Relaxed structures from a DFT study of MoF6 adsorbed on Ru(0001), with a quarter layer of O in hcp hollows (2×2)

They can include metastable forms and reference structures, such as a clean host or a free molecule. Learned potentials proposed many of the starting structures, and made any amorphous part.

A slab (F6MoO4Ru64), relaxed in r2SCAN+rVV10 with the first 32 atoms held:
75
Lattice="10.788 0 0 -5.394 9.3427 0 0 0 28" pbc="T T F"
Ru 0 1.557 5
Ru 2.697 1.557 5
Ru 5.394 1.557 5
Ru 8.091 1.557 5
Ru -1.349 3.893 5
Ru 1.349 3.893 5
Ru 4.045 3.893 5
Ru 6.743 3.893 5
Ru -2.697 6.229 5
Ru 0 6.229 5
Ru 2.697 6.229 5
Ru 5.394 6.229 5
Ru -4.045 8.564 5
Ru -1.349 8.564 5
Ru 1.349 8.564 5
Ru 4.045 8.564 5
Ru 1.349 0.779 7.126
Ru 4.045 0.779 7.126
Ru 6.743 0.779 7.126
Ru 9.44 0.779 7.126
Ru 0 3.114 7.126
Ru 2.697 3.114 7.126
Ru 5.394 3.114 7.126
Ru 8.091 3.114 7.126
Ru -1.349 5.45 7.126
Ru 1.349 5.45 7.126
Ru 4.045 5.45 7.126
Ru 6.743 5.45 7.126
Ru -2.697 7.786 7.126
Ru 0 7.786 7.126
Ru 2.697 7.786 7.126
Ru 5.394 7.786 7.126
Ru 5.398 1.538 9.201
Ru 0.006 1.555 9.218
Ru 4.059 3.904 9.238
Ru 6.731 3.91 9.237
Ru -2.697 6.225 9.241
Ru 2.707 6.225 9.241
Ru 2.696 1.535 9.272
Ru 8.102 1.536 9.27
Ru -1.324 3.893 9.29
Ru 1.327 3.896 9.287
Ru 0.004 6.2 9.276
Ru 5.4 6.218 9.267
Ru -4.016 8.579 9.279
Ru -1.372 8.572 9.261
Ru 1.376 8.567 9.263
Ru 4.019 8.584 9.275
Ru 3.96 0.721 11.345
Ru 6.836 0.717 11.346
Ru 2.738 3.12 11.303
Ru 5.395 3.137 11.252
Ru 8.048 3.12 11.302
Ru 4.127 5.428 11.345
Ru 6.665 5.434 11.348
Ru 0 7.797 11.269
Ru 5.393 7.818 11.272
Ru 1.433 0.735 11.365
Ru 9.36 0.738 11.363
Ru 0.001 3.202 11.371
Ru -1.253 5.405 11.36
Ru 1.262 5.41 11.357
Ru -2.69 7.885 11.357
Ru 2.688 7.884 11.358
O 0.004 1.547 12.481
O -2.663 6.248 12.459
O 2.676 6.248 12.462
O 5.402 1.564 12.562
F 5.415 5.058 13.226
F 7.328 3.438 13.318
F 3.466 3.467 13.315
Mo 5.393 3.018 14.002
F 4.196 1.885 14.843
F 6.58 1.904 14.88
F 5.363 4.153 15.448

A slab (F6MoO4Ru64), relaxed in r2SCAN+rVV10 with the first 32 atoms held:
75
Lattice="10.788 0 0 -5.394 9.3427 0 0 0 28" pbc="T T F"
Ru 0 1.557 5
Ru 2.697 1.557 5
Ru 5.394 1.557 5
Ru 8.091 1.557 5
Ru -1.349 3.893 5
Ru 1.349 3.893 5
Ru 4.045 3.893 5
Ru 6.743 3.893 5
Ru -2.697 6.229 5
Ru 0 6.229 5
Ru 2.697 6.229 5
Ru 5.394 6.229 5
Ru -4.045 8.564 5
Ru -1.349 8.564 5
Ru 1.349 8.564 5
Ru 4.045 8.564 5
Ru 1.349 0.779 7.126
Ru 4.045 0.779 7.126
Ru 6.743 0.779 7.126
Ru 9.44 0.779 7.126
Ru 0 3.114 7.126
Ru 2.697 3.114 7.126
Ru 5.394 3.114 7.126
Ru 8.091 3.114 7.126
Ru -1.349 5.45 7.126
Ru 1.349 5.45 7.126
Ru 4.045 5.45 7.126
Ru 6.743 5.45 7.126
Ru -2.697 7.786 7.126
Ru 0 7.786 7.126
Ru 2.697 7.786 7.126
Ru 5.394 7.786 7.126
Ru 0.003 1.552 9.223
Ru 5.402 1.552 9.214
Ru -2.69 6.225 9.213
Ru 2.704 6.226 9.215
Ru 2.704 1.528 9.273
Ru 8.099 1.53 9.277
Ru -1.323 3.904 9.271
Ru 1.325 3.909 9.267
Ru 4.074 3.902 9.274
Ru 6.718 3.906 9.272
Ru 0.004 6.2 9.27
Ru 5.399 6.202 9.272
Ru -4.021 8.573 9.276
Ru -1.374 8.579 9.27
Ru 1.376 8.575 9.269
Ru 4.025 8.58 9.277
Ru 2.695 3.115 11.268
Ru 8.09 3.117 11.271
Ru -0.002 7.785 11.266
Ru 5.393 7.781 11.297
Ru 2.68 7.87 11.347
Ru 1.449 0.739 11.355
Ru 3.973 0.735 11.361
Ru 6.817 0.729 11.354
Ru 9.353 0.74 11.384
Ru 0.003 3.216 11.351
Ru 5.394 3.2 11.361
Ru -1.267 5.405 11.36
Ru 1.27 5.408 11.358
Ru 4.128 5.389 11.354
Ru 6.67 5.394 11.353
Ru -2.687 7.875 11.354
O 0.035 1.581 12.455
O 5.401 1.556 12.492
O -2.7 6.229 12.482
O 2.709 6.222 12.473
F 5.383 7.682 13.439
F 9.045 0.212 14.03
F 0.76 0.34 14.861
F 3.451 7.225 15.131
Mo 4.774 8.495 15.116
F 5.874 7.377 16.082
F 9.578 -0.001 16.628

A slab (F6MoO4Ru64), relaxed in r2SCAN+rVV10 with the first 32 atoms held:
75
Lattice="10.788 0 0 -5.394 9.3427 0 0 0 28" pbc="T T F"
Ru 0 1.557 5
Ru 2.697 1.557 5
Ru 5.394 1.557 5
Ru 8.091 1.557 5
Ru -1.349 3.893 5
Ru 1.349 3.893 5
Ru 4.045 3.893 5
Ru 6.743 3.893 5
Ru -2.697 6.229 5
Ru 0 6.229 5
Ru 2.697 6.229 5
Ru 5.394 6.229 5
Ru -4.045 8.564 5
Ru -1.349 8.564 5
Ru 1.349 8.564 5
Ru 4.045 8.564 5
Ru 1.349 0.779 7.126
Ru 4.045 0.779 7.126
Ru 6.743 0.779 7.126
Ru 9.44 0.779 7.126
Ru 0 3.114 7.126
Ru 2.697 3.114 7.126
Ru 5.394 3.114 7.126
Ru 8.091 3.114 7.126
Ru -1.349 5.45 7.126
Ru 1.349 5.45 7.126
Ru 4.045 5.45 7.126
Ru 6.743 5.45 7.126
Ru -2.697 7.786 7.126
Ru 0 7.786 7.126
Ru 2.697 7.786 7.126
Ru 5.394 7.786 7.126
Ru 0.01 1.553 9.241
Ru 5.394 1.553 9.241
Ru -2.693 6.21 9.201
Ru 2.703 6.226 9.218
Ru -4.032 8.576 9.239
Ru -1.36 8.582 9.237
Ru 2.703 1.546 9.268
Ru 8.095 1.528 9.277
Ru -1.321 3.895 9.263
Ru 1.322 3.912 9.275
Ru 4.075 3.908 9.279
Ru 6.719 3.901 9.261
Ru 0.011 6.207 9.27
Ru 5.393 6.207 9.272
Ru 1.374 8.565 9.29
Ru 4.024 8.567 9.288
Ru 1.43 0.757 11.345
Ru 3.968 0.763 11.348
Ru 2.696 3.146 11.272
Ru 8.091 3.125 11.269
Ru -1.254 5.388 11.346
Ru 6.657 5.392 11.345
Ru -2.696 7.808 11.252
Ru -0.043 7.791 11.302
Ru 5.436 7.791 11.303
Ru 6.839 0.733 11.36
Ru 9.353 0.738 11.357
Ru -0.009 3.213 11.358
Ru 5.401 3.213 11.357
Ru 1.269 5.41 11.363
Ru 4.13 5.406 11.364
Ru 2.698 7.873 11.371
O -0.021 1.577 12.462
O 5.428 1.576 12.459
O 2.701 6.218 12.481
O -2.689 6.234 12.562
F 2.719 0.385 13.227
F -4.623 8.135 13.315
F -0.76 8.107 13.318
Mo -2.695 7.687 14.002
F 6.895 6.559 14.848
F -1.508 6.567 14.874
F -2.712 8.82 15.449

A slab (F6MoO4Ru64), relaxed in rev-vdW-DF2 with the first 32 atoms held:
75
Lattice="10.8452 0 0 -5.4226 9.3922 0 0 0 28.1484" pbc="T T F"
Ru 0 1.565 5.027
Ru 2.711 1.565 5.027
Ru 5.423 1.565 5.027
Ru 8.134 1.565 5.027
Ru -1.356 3.914 5.027
Ru 1.356 3.914 5.027
Ru 4.066 3.914 5.027
Ru 6.779 3.914 5.027
Ru -2.711 6.262 5.027
Ru 0 6.262 5.027
Ru 2.711 6.262 5.027
Ru 5.423 6.262 5.027
Ru -4.066 8.609 5.027
Ru -1.356 8.609 5.027
Ru 1.356 8.609 5.027
Ru 4.066 8.609 5.027
Ru 1.356 0.783 7.164
Ru 4.066 0.783 7.164
Ru 6.779 0.783 7.164
Ru 9.49 0.783 7.164
Ru 0 3.131 7.164
Ru 2.711 3.131 7.164
Ru 5.423 3.131 7.164
Ru 8.134 3.131 7.164
Ru -1.356 5.479 7.164
Ru 1.356 5.479 7.164
Ru 4.066 5.479 7.164
Ru 6.779 5.479 7.164
Ru -2.711 7.827 7.164
Ru 0 7.827 7.164
Ru 2.711 7.827 7.164
Ru 5.423 7.827 7.164
Ru 2.734 1.549 9.297
Ru 8.135 1.545 9.313
Ru -0.002 1.565 9.255
Ru 5.424 1.558 9.292
Ru -1.339 3.928 9.314
Ru 1.342 3.923 9.312
Ru 4.08 3.926 9.338
Ru 6.757 3.929 9.322
Ru 0.006 6.232 9.323
Ru 5.419 6.242 9.334
Ru -2.704 6.261 9.279
Ru 2.718 6.259 9.267
Ru -4.048 8.609 9.282
Ru -1.364 8.627 9.31
Ru 1.386 8.619 9.323
Ru 4.049 8.617 9.31
Ru 1.426 0.738 11.339
Ru 8.141 3.127 11.333
Ru 0.016 7.812 11.332
Ru 4.01 0.721 11.45
Ru 6.884 0.737 11.417
Ru 9.411 0.751 11.407
Ru 2.671 3.105 11.364
Ru -0.01 3.215 11.399
Ru 5.43 3.228 11.413
Ru -1.267 5.418 11.423
Ru 1.276 5.439 11.418
Ru 4.147 5.433 11.43
Ru 6.699 5.431 11.421
Ru -2.696 7.862 11.371
Ru 2.705 7.911 11.418
Ru 5.433 7.875 11.357
O 5.494 1.594 12.523
O -2.701 6.243 12.543
O 2.709 6.258 12.543
O 0.078 1.52 12.632
F 2.197 2.634 13.379
F 5.637 8.498 13.357
F 3.333 0.231 13.454
Mo 1.419 0.782 14.112
F -0.098 1.224 15.094
F -3.681 8.661 15.115
F 2.387 1.625 15.448

A slab (F6MoO4Ru64), relaxed in vdW-DF2 with the first 32 atoms held:
75
Lattice="11.1785 0 0 -5.5893 9.6809 0 0 0 29.0136" pbc="T T F"
Ru 0 1.613 5.181
Ru 2.795 1.613 5.181
Ru 5.589 1.613 5.181
Ru 8.384 1.613 5.181
Ru -1.398 4.034 5.181
Ru 1.398 4.034 5.181
Ru 4.191 4.034 5.181
Ru 6.987 4.034 5.181
Ru -2.795 6.455 5.181
Ru 0 6.455 5.181
Ru 2.795 6.455 5.181
Ru 5.589 6.455 5.181
Ru -4.191 8.874 5.181
Ru -1.398 8.874 5.181
Ru 1.398 8.874 5.181
Ru 4.191 8.874 5.181
Ru 1.398 0.807 7.384
Ru 4.191 0.807 7.384
Ru 6.987 0.807 7.384
Ru 9.782 0.807 7.384
Ru 0 3.227 7.384
Ru 2.795 3.227 7.384
Ru 5.589 3.227 7.384
Ru 8.384 3.227 7.384
Ru -1.398 5.647 7.384
Ru 1.398 5.647 7.384
Ru 4.191 5.647 7.384
Ru 6.987 5.647 7.384
Ru -2.795 8.068 7.384
Ru 0 8.068 7.384
Ru 2.795 8.068 7.384
Ru 5.589 8.068 7.384
Ru -0.003 1.613 9.534
Ru 2.802 6.452 9.544
Ru 2.822 1.597 9.58
Ru 5.585 1.604 9.576
Ru 8.387 1.589 9.605
Ru -1.377 4.049 9.604
Ru 1.38 4.047 9.597
Ru 4.209 4.05 9.631
Ru 6.961 4.051 9.613
Ru 0.006 6.419 9.613
Ru 5.583 6.432 9.63
Ru -2.79 6.455 9.557
Ru -4.171 8.872 9.564
Ru -1.407 8.892 9.595
Ru 1.433 8.887 9.615
Ru 4.17 8.883 9.601
Ru 1.475 0.76 11.663
Ru 2.751 3.202 11.7
Ru 8.393 3.222 11.676
Ru -2.776 8.117 11.715
Ru 0.017 8.055 11.674
Ru 5.604 8.119 11.702
Ru 4.121 0.733 11.802
Ru 7.103 0.756 11.776
Ru 9.683 0.764 11.77
Ru -0.013 3.336 11.756
Ru 5.596 3.336 11.771
Ru -1.296 5.578 11.777
Ru 1.302 5.6 11.773
Ru 4.285 5.593 11.789
Ru 6.892 5.589 11.777
Ru 2.791 8.172 11.777
O 5.65 1.634 12.869
O -2.782 6.434 12.876
O 2.789 6.454 12.881
O 0.091 1.569 12.974
F 2.242 2.719 13.755
F 5.944 8.8 13.755
F 3.29 0.203 13.905
Mo 1.409 0.872 14.585
F -0.18 1.378 15.491
F -3.944 9.088 15.737
F 2.368 1.798 15.914
